Relaxed structures: P-3m1 TiTe2(0001) on F-43m ScAuSn(110)

10 cells of TiTe2(0001) on 4 of ScAuSn(110), with [1-100] along [001]; the film is strained by −1.6% and −3.5% in the plane and +3.1% along its normal. The learned potential PET-MAD placed the film on the substrate, for up to three pairs of terminations. DFT then relaxed up to 6 Å on each side of the interface, with the rest of the substrate held and the rest of the film rigid, and the same atoms of each slab alone.

The interface (40 Au, 40 Sc, 40 Sn, 40 Te and 20 Ti atoms), relaxed in r2SCAN+rVV10:
180
Lattice="0 6.4499 0 -18.243 0 0 0 0 48" pbc="T T F"
Sn -15.968 0.13 7.201
Sn -11.407 0.13 7.201
Sn -6.846 0.13 7.201
Sn -2.285 0.13 7.201
Sc -15.964 3.28 7.531
Sc -11.403 3.28 7.531
Sc -6.842 3.28 7.531
Sc -2.281 3.28 7.531
Au -13.683 4.958 7.481
Au -9.123 4.958 7.481
Au -4.562 4.958 7.481
Au -0.001 4.958 7.481
Sc -13.681 0.005 9.697
Sc -9.12 0.005 9.697
Sc -4.559 0.005 9.697
Sc 0.002 0.005 9.697
Au -15.962 1.576 9.724
Au -11.401 1.576 9.724
Au -6.84 1.576 9.724
Au -2.279 1.576 9.724
Sn -13.684 3.204 9.708
Sn -9.123 3.204 9.708
Sn -4.562 3.204 9.708
Sn -0.001 3.204 9.708
Sn -15.963 0 11.995
Sn -11.402 0 11.995
Sn -6.841 0 11.995
Sn -2.28 0 11.995
Sc -15.963 3.225 11.995
Sc -11.402 3.225 11.995
Sc -6.841 3.225 11.995
Sc -2.28 3.225 11.995
Au -13.682 4.837 11.995
Au -9.122 4.837 11.995
Au -4.561 4.837 11.995
Au 0 4.837 11.995
Sc -13.682 0 14.276
Sc -9.122 0 14.276
Sc -4.561 0 14.276
Sc 0 0 14.276
Au -15.963 1.613 14.276
Au -11.402 1.613 14.276
Au -6.841 1.613 14.276
Au -2.28 1.613 14.276
Sn -13.682 3.225 14.276
Sn -9.122 3.225 14.276
Sn -4.561 3.225 14.276
Sn 0 3.225 14.276
Sn -15.963 0 16.556
Sn -11.402 0 16.556
Sn -6.841 0 16.556
Sn -2.28 0 16.556
Sc -15.963 3.225 16.556
Sc -11.402 3.225 16.556
Sc -6.841 3.225 16.556
Sc -2.28 3.225 16.556
Au -13.682 4.837 16.556
Au -9.122 4.837 16.556
Au -4.561 4.837 16.556
Au 0 4.837 16.556
Sc -13.682 0 18.836
Sc -9.122 0 18.836
Sc -4.561 0 18.836
Sc 0 0 18.836
Au -15.963 1.613 18.836
Au -11.402 1.613 18.836
Au -6.841 1.613 18.836
Au -2.28 1.613 18.836
Sn -13.682 3.225 18.836
Sn -9.122 3.225 18.836
Sn -4.561 3.225 18.836
Sn 0 3.225 18.836
Sn -15.963 0 21.117
Sn -11.402 0 21.117
Sn -6.841 0 21.117
Sn -2.28 0 21.117
Sc -15.963 3.225 21.117
Sc -11.402 3.225 21.117
Sc -6.841 3.225 21.117
Sc -2.28 3.225 21.117
Au -13.682 4.837 21.117
Au -9.122 4.837 21.117
Au -4.561 4.837 21.117
Au 0 4.837 21.117
Sc -13.682 0 23.397
Sc -9.122 0 23.397
Sc -4.561 0 23.397
Sc 0 0 23.397
Au -15.963 1.613 23.397
Au -11.402 1.613 23.397
Au -6.841 1.613 23.397
Au -2.28 1.613 23.397
Sn -13.682 3.225 23.397
Sn -9.122 3.225 23.397
Sn -4.561 3.225 23.397
Sn 0 3.225 23.397
Sc -15.969 3.253 25.616
Sc -11.399 3.251 25.62
Sn -15.962 6.394 25.631
Sn -11.407 6.394 25.634
Sc -6.818 3.212 25.683
Sc -2.309 3.212 25.682
Au -4.562 4.838 25.668
Au -13.684 4.873 25.688
Au -9.118 4.856 25.674
Au -0.008 4.858 25.676
Sn -6.849 6.392 25.684
Sn -2.276 6.395 25.683
Sn -18.225 3.053 27.726
Sn -13.686 3.051 27.691
Sn -9.148 3.058 27.737
Au -15.952 1.542 27.773
Au -11.42 1.539 27.781
Au -6.857 1.539 27.866
Au -2.273 1.537 27.871
Sn -4.564 3.135 27.908
Sc -4.561 6.322 28.11
Sc -18.17 6.356 28.183
Sc -9.201 6.351 28.172
Sc -13.691 6.391 28.258
Te -13.719 4.274 30.346
Te -17.524 4.316 30.379
Te -9.921 4.327 30.39
Te -15.658 1.097 30.453
Te -11.776 1.101 30.46
Te -8.019 1.133 30.603
Te -1.193 1.133 30.586
Te -2.886 4.414 30.646
Te -6.334 4.413 30.657
Te -4.611 1.119 30.829
Ti -13.718 0.042 32.093
Ti -15.674 3.31 32.123
Ti -11.764 3.315 32.127
Ti -17.494 6.408 32.187
Ti -9.958 6.408 32.208
Ti -8.165 3.307 32.331
Ti -1.052 3.309 32.314
Ti -6.403 0.003 32.539
Ti -2.809 0.002 32.528
Ti -4.606 3.335 32.481
Te -13.725 2.201 33.741
Te -15.524 5.412 33.84
Te -17.35 2.147 33.876
Te -10.106 2.148 33.895
Te -11.931 5.411 33.855
Te -6.468 2.199 34.15
Te -2.736 2.198 34.141
Te -8.326 5.384 34.112
Te -0.878 5.386 34.096
Te -4.601 5.392 34.264
Te -15.551 1.068 37.308
Te -11.902 1.068 37.308
Te -8.254 1.068 37.308
Te -4.605 1.068 37.308
Te -0.957 1.068 37.308
Te -17.375 4.293 37.308
Te -13.727 4.293 37.308
Te -10.078 4.293 37.308
Te -6.429 4.293 37.308
Te -2.781 4.293 37.308
Ti -15.553 3.22 39.058
Ti -11.905 3.22 39.058
Ti -8.256 3.22 39.058
Ti -4.608 3.22 39.058
Ti -0.959 3.22 39.058
Ti -17.378 6.445 39.058
Ti -13.729 6.445 39.058
Ti -10.081 6.445 39.058
Ti -6.432 6.445 39.058
Ti -2.783 6.445 39.058
Te -17.375 2.127 40.816
Te -13.726 2.127 40.816
Te -10.077 2.127 40.816
Te -6.429 2.127 40.816
Te -2.78 2.127 40.816
Te -15.55 5.352 40.816
Te -11.902 5.352 40.816
Te -8.253 5.352 40.816
Te -4.604 5.352 40.816
Te -0.956 5.352 40.816

The strained slab of P-3m1 TiTe2(0001) alone (40 Te and 20 Ti atoms), relaxed in r2SCAN+rVV10:
60
Lattice="0 6.4499 0 -18.243 0 0 0 0 24" pbc="T T F"
Te -15.549 1.079 6.856
Te -11.9 1.08 6.856
Te -8.252 1.078 6.856
Te -4.604 1.076 6.855
Te -0.955 1.077 6.855
Te -17.374 4.303 6.856
Te -13.725 4.305 6.856
Te -10.076 4.304 6.856
Te -6.428 4.302 6.856
Te -2.78 4.301 6.855
Ti -17.374 0.001 8.611
Ti -13.725 0.002 8.612
Ti -10.077 0.001 8.612
Ti -15.549 3.227 8.61
Ti -11.901 3.226 8.611
Ti -8.253 3.225 8.611
Ti -4.604 3.224 8.61
Ti -0.955 3.224 8.61
Ti -6.428 6.449 8.611
Ti -2.779 6.449 8.61
Te -17.374 2.139 10.344
Te -13.725 2.141 10.345
Te -10.076 2.14 10.345
Te -6.428 2.138 10.344
Te -2.779 2.137 10.343
Te -15.55 5.365 10.344
Te -11.901 5.365 10.345
Te -8.252 5.364 10.344
Te -4.604 5.362 10.343
Te -0.955 5.363 10.343
Te -15.55 1.042 13.622
Te -11.901 1.042 13.622
Te -8.252 1.042 13.622
Te -4.604 1.042 13.622
Te -0.955 1.042 13.622
Te -17.374 4.266 13.622
Te -13.725 4.266 13.622
Te -10.077 4.266 13.622
Te -6.428 4.266 13.622
Te -2.779 4.266 13.622
Ti -15.552 3.193 15.372
Ti -11.903 3.193 15.372
Ti -8.255 3.193 15.372
Ti -4.606 3.193 15.372
Ti -0.958 3.193 15.372
Ti -17.376 6.418 15.372
Ti -13.728 6.418 15.372
Ti -10.079 6.418 15.372
Ti -6.431 6.418 15.372
Ti -2.782 6.418 15.372
Te -17.373 2.1 17.131
Te -13.725 2.1 17.131
Te -10.076 2.1 17.131
Te -6.427 2.1 17.131
Te -2.779 2.1 17.131
Te -15.549 5.325 17.131
Te -11.9 5.325 17.131
Te -8.252 5.325 17.131
Te -4.603 5.325 17.131
Te -0.954 5.325 17.131
